Relaxed surfaces of NiSnO3 (R-3)

Miller indices refer to the conventional cell with roughly a = 5.3 Å, c = 14.2 Å. A slab's termination, or an adsorbate's site, needn't be the most stable one. Unless it was free, the lattice is the bulk crystal's, which may come from another functional.

A (0001) slab with CO added as an adsorbate (1 C, 4 Ni, 13 O and 4 Sn atoms), relaxed in r2SCAN with the first 11 atoms held:
22
Lattice="5.2512 0 0 -2.6256 4.5477 0 0 0 23.036" pbc="T T F"
Ni 0 0 6.389
O 1.821 0.08 6.803
O 4.271 1.537 6.803
O 1.784 2.93 6.803
Sn 0 3.032 7.742
Sn 2.626 1.516 8.107
O 0.827 1.653 9.095
O -1.607 3.005 9.095
O 0.78 4.437 9.095
Ni 0 0 9.977
Ni 0 3.032 10.559
O 1.605 0.032 11.441
O 4.424 1.377 11.437
O 1.847 3.136 11.437
Sn 2.628 1.515 12.431
Sn 2.623 4.545 12.787
O 3.465 0.1 13.722
O 0.954 1.523 13.726
O 3.428 2.956 13.727
Ni 0.006 3.011 14.381
C -0.508 3.903 15.931
O -0.861 4.525 16.807

A (0001) slab with CO added as an adsorbate (1 C, 4 Ni, 13 O and 4 Sn atoms), relaxed in HSE06+D4 with the first 11 atoms held:
22
Lattice="5.2512 0 0 -2.6256 4.5477 0 0 0 23.036" pbc="T T F"
Ni 0 0 6.389
O 1.821 0.08 6.803
O 4.271 1.537 6.803
O 1.784 2.93 6.803
Sn 0 3.032 7.742
Sn 2.626 1.516 8.107
O 0.827 1.653 9.095
O -1.607 3.005 9.095
O 0.78 4.437 9.095
Ni 0 0 9.977
Ni 0 3.032 10.559
O 1.61 0.036 11.441
O 4.419 1.376 11.435
O 1.85 3.132 11.436
Sn 2.629 1.516 12.418
Sn 2.625 4.544 12.764
O 3.482 0.113 13.702
O 0.968 1.493 13.707
O 3.41 2.957 13.706
Ni 0.003 3.017 14.286
C -0.555 4.072 15.858
O 1.733 0.233 16.658

A (0001) slab (8 Ni, 24 O and 8 Sn atoms), relaxed in r2SCAN+rVV10+U:
40
Lattice="5.246 0 0 -2.623 4.5432 0 0 0 32.2848" pbc="T T F"
Ni 0 3.029 7.62
O 1.643 0.034 8.039
O 4.395 1.406 8.039
O 1.831 3.104 8.039
Sn 2.623 1.514 8.991
Sn 0 0 9.332
O 3.461 0.14 10.336
O 1.014 1.476 10.336
O 3.394 2.928 10.336
Ni 0 3.029 11.233
Ni 2.623 1.514 11.805
O -0.786 1.667 12.683
O 1.572 3.029 12.683
O -0.786 4.39 12.683
Sn 0 0 13.526
Sn 0 3.029 14.121
O 0.779 1.365 14.971
O -1.831 3.186 14.971
O 1.052 4.536 14.971
Ni 2.623 1.514 15.87
Ni 0 0 16.415
O 1.844 0.15 17.313
O 4.194 1.522 17.313
O 1.831 2.872 17.313
Sn 0 3.029 18.164
Sn 2.623 1.514 18.758
O 0.786 1.667 19.602
O -1.572 3.029 19.602
O 0.786 4.39 19.602
Ni 0 0 20.48
Ni 0 3.029 21.052
O 1.609 0.039 21.948
O 4.408 1.374 21.948
O 1.852 3.13 21.948
Sn 2.623 1.514 22.953
Sn 0 0 23.293
O 3.474 0.109 24.246
O 0.98 1.481 24.246
O 3.415 2.954 24.246
Ni 0 3.029 24.665

A (10-17) slab (24 Ni, 72 O and 24 Sn atoms), relaxed in r2SCAN+rVV10+U:
120
Lattice="5.246 0 0 0 23.1428 0 0 0 27.9133" pbc="T T F"
O 1.089 17.34 7.203
O 3.464 18.615 7.69
Ni 2.66 20.309 7.962
Sn 2.549 16.806 8.431
O 0.808 20.287 8.356
Sn 0.035 18.41 8.49
O 1.94 14.909 8.673
O 1.054 10.084 9.011
O 3.565 21.657 8.953
O 4.413 16.607 9.235
O 3.404 11.403 9.546
Ni 2.608 13.224 9.502
Ni 0.162 14.914 9.547
O 0.821 22.98 9.506
Ni 0.001 1.514 9.795
O 1.586 17.885 9.886
Sn 5.235 21.13 10.082
O 3.4 1.433 10.189
Sn 2.508 9.55 10.249
O 0.753 13.03 10.204
Sn 5.22 11.12 10.301
O 4.471 19.231 10.341
Sn 2.613 22.719 10.4
O 1.902 7.646 10.526
O 0.942 2.828 10.781
O 3.708 14.284 10.782
O 4.375 9.305 11.031
O 1.768 20.915 11.097
Ni 0.001 17.434 11.167
Ni 2.621 19.041 11.222
O 3.414 4.161 11.381
Ni 2.593 5.97 11.352
Ni 0.133 7.611 11.417
O 0.782 15.528 11.369
O 4.226 22.134 11.616
O 1.534 10.589 11.714
Sn 2.599 2.287 11.938
O 3.415 17.204 12.038
O 0.749 5.719 12.07
Sn 0.003 13.675 12.112
O 1.843 0.375 12.199
Sn 5.205 3.832 12.235
O 4.457 11.832 12.224
Sn 2.64 15.341 12.16
O 3.713 6.969 12.647
O 1.056 18.472 12.567
O 4.394 2.001 12.91
O 1.841 13.527 12.928
Ni 5.242 10.088 13.029
Ni 2.629 21.639 12.989
Ni 5.235 0.113 13.058
Ni 2.614 11.645 13.091
O 3.393 19.727 13.131
O 0.774 8.195 13.241
O 1.571 3.243 13.461
O 4.202 14.748 13.477
O 0.777 21.397 13.81
O 3.4 9.853 13.897
Sn 2.615 17.894 13.879
Sn 5.245 19.544 13.903
Sn 0.001 6.343 14.01
Sn 2.631 7.993 14.034
O 1.846 16.034 14.016
O 4.469 4.49 14.103
O 1.044 11.139 14.437
O 3.675 22.644 14.452
O 4.472 17.693 14.673
O 1.853 6.16 14.782
Ni 2.632 14.243 14.822
Ni 0.011 2.632 14.855
Ni 2.617 4.249 14.925
Ni 0.004 15.799 14.884
O 0.852 0.744 15.003
O 3.405 12.361 14.986
O 4.19 7.415 15.346
O 1.533 18.919 15.267
O 3.403 2.37 15.714
O 0.789 14.055 15.69
Sn 0.041 22.055 15.678
Sn 2.606 10.546 15.754
Sn 5.243 12.213 15.801
O 4.497 20.168 15.844
O 1.831 8.683 15.876
Sn 2.647 0.458 15.975
O 3.712 15.298 16.199
O 1.02 3.754 16.298
O 4.464 10.359 16.544
Ni 5.113 18.276 16.496
O 1.832 21.726 16.532
Ni 2.653 19.918 16.561
Ni 2.625 6.846 16.691
Ni 5.245 8.453 16.746
O 3.478 4.973 16.817
O 0.871 16.582 16.882
O 1.538 11.603 17.131
O 4.304 23.059 17.132
O 3.344 18.242 17.388
Sn 2.633 3.168 17.513
O 0.775 6.656 17.572
Sn 0.026 14.768 17.613
O 1.846 1.312 17.724
O 4.493 12.858 17.709
Sn 2.738 16.338 17.664
Sn 0.011 4.758 17.831
O 3.66 8.002 18.027
Ni 5.245 1.23 18.118
O 4.425 2.907 18.408
Ni 5.084 10.973 18.366
Ni 2.638 12.664 18.411
O 1.842 14.484 18.367
O 0.833 9.28 18.678
O 4.192 15.803 18.902
O 1.681 4.23 18.961
O 3.306 10.978 19.24
Sn 5.211 7.477 19.424
Sn 2.697 9.082 19.482
O 4.438 5.6 19.558
Ni 2.586 5.579 19.952
O 1.782 7.273 20.223
O 4.157 8.547 20.71

A (10-14) slab (16 Ni, 48 O and 16 Sn atoms), relaxed in r2SCAN+rVV10+U:
80
Lattice="5.246 0 0 0 15.2599 0 0 0 25.3007" pbc="T T F"
O 1.048 1.851 7.168
O 1.048 9.481 7.168
O 3.387 3.031 8.022
O 1.916 6.726 8.038
O 3.387 10.661 8.022
O 1.916 14.356 8.038
Sn 2.502 1.024 8.236
Sn 2.502 8.654 8.236
Ni 2.588 4.84 8.403
Ni 2.588 12.47 8.403
Sn 5.212 2.562 8.66
Sn 5.212 10.192 8.66
O 4.377 0.608 8.93
Ni 0.139 6.488 8.864
O 4.377 8.238 8.93
Ni 0.139 14.117 8.864
O 0.737 4.458 9.023
O 0.737 12.088 9.023
O 1.526 1.686 9.907
O 3.702 5.537 9.895
O 1.526 9.315 9.907
O 3.702 13.167 9.895
O 4.457 2.772 10.705
O 4.457 10.402 10.705
O 0.77 6.589 10.781
O 0.77 14.219 10.781
Ni 5.239 0.861 11.039
Sn 5.242 4.596 11.029
Ni 5.239 8.491 11.039
Sn 5.242 12.226 11.029
Ni 2.612 2.357 11.498
Sn 2.629 6.19 11.501
Ni 2.612 9.987 11.498
Sn 2.629 13.82 11.501
O 3.4 0.401 11.828
O 1.836 4.238 11.786
O 3.4 8.03 11.828
O 1.836 11.868 11.786
O 4.196 5.286 12.624
O 4.196 12.916 12.624
O 1.05 1.512 12.677
O 1.05 9.142 12.677
O 3.41 2.56 13.515
O 1.846 6.397 13.472
O 3.41 10.19 13.515
O 1.846 14.027 13.472
Sn 2.617 0.608 13.8
Ni 2.634 4.44 13.803
Sn 2.617 8.238 13.8
Ni 2.634 12.07 13.803
Sn 0.004 2.202 14.271
Ni 0.007 5.937 14.262
Sn 0.004 9.832 14.271
Ni 0.007 13.566 14.262
O 4.476 0.209 14.519
O 4.476 7.839 14.519
O 0.789 4.026 14.596
O 0.789 11.656 14.596
O 1.544 1.26 15.406
O 3.72 5.112 15.394
O 1.544 8.89 15.406
O 3.72 12.742 15.394
O 4.509 2.34 16.277
O 4.509 9.97 16.277
Ni 5.107 0.31 16.437
O 0.869 6.19 16.371
Ni 5.107 7.94 16.437
O 0.869 13.82 16.371
Sn 0.034 4.236 16.64
Sn 0.034 11.866 16.64
Ni 2.658 1.958 16.897
Ni 2.658 9.588 16.897
Sn 2.744 5.774 17.065
Sn 2.744 13.403 17.065
O 3.33 0.071 17.263
O 1.859 3.766 17.278
O 3.33 7.701 17.263
O 1.859 11.396 17.278
O 4.198 4.947 18.133
O 4.198 12.577 18.133

A (0001) slab (12 Ni, 36 O and 12 Sn atoms), relaxed in r2SCAN+rVV10+U with the first 22 atoms held:
60
Lattice="5.246 0 0 -2.623 4.5432 0 0 0 41.563" pbc="T T F"
Ni 2.623 1.514 15.867
Ni 0 0 16.418
O 1.844 0.146 17.313
O 4.197 1.524 17.313
O 1.828 2.873 17.313
Sn 0 3.029 18.174
Sn 2.623 1.514 18.75
O 0.795 1.67 19.611
O -1.574 3.019 19.611
O 0.779 4.397 19.611
Ni 0 0 20.506
Ni 0 3.029 21.057
O 1.574 0.01 21.952
O 4.451 1.359 21.952
O 1.844 3.175 21.952
Sn 2.623 1.514 22.813
Sn 0 0 23.389
O 3.418 0.156 24.25
O 1.049 1.505 24.25
O 3.402 2.883 24.25
Ni 0 3.029 25.145
Ni 2.623 1.514 25.697
Ni 0 3.029 7.62
O 1.643 0.034 8.039
O 4.395 1.406 8.039
O 1.831 3.104 8.039
Sn 2.623 1.514 8.991
Sn 0 0 9.332
O 3.461 0.14 10.336
O 1.014 1.476 10.336
O 3.394 2.928 10.336
Ni 0 3.029 11.233
Ni 2.623 1.514 11.805
O -0.786 1.667 12.683
O 1.572 3.029 12.683
O -0.786 4.39 12.683
Sn 0 0 13.526
Sn 0 3.029 14.121
O 0.779 1.365 14.971
O -1.831 3.186 14.971
O 1.052 4.536 14.971
O -0.779 1.664 26.592
O 1.571 3.036 26.592
O -0.792 4.386 26.592
Sn 0 0 27.442
Sn 0 3.029 28.037
O 3.674 0 28.88
O 0.786 1.362 28.88
O -1.837 3.182 28.88
Ni 2.623 1.514 29.758
Ni 0 0 30.33
O 1.852 0.101 31.227
O 4.232 1.553 31.227
O 1.785 2.889 31.227
Sn 0 3.029 32.231
Sn 2.623 1.514 32.572
O 0.851 1.623 33.524
O -1.643 2.995 33.524
O 0.792 4.468 33.524
Ni 0 0 33.943
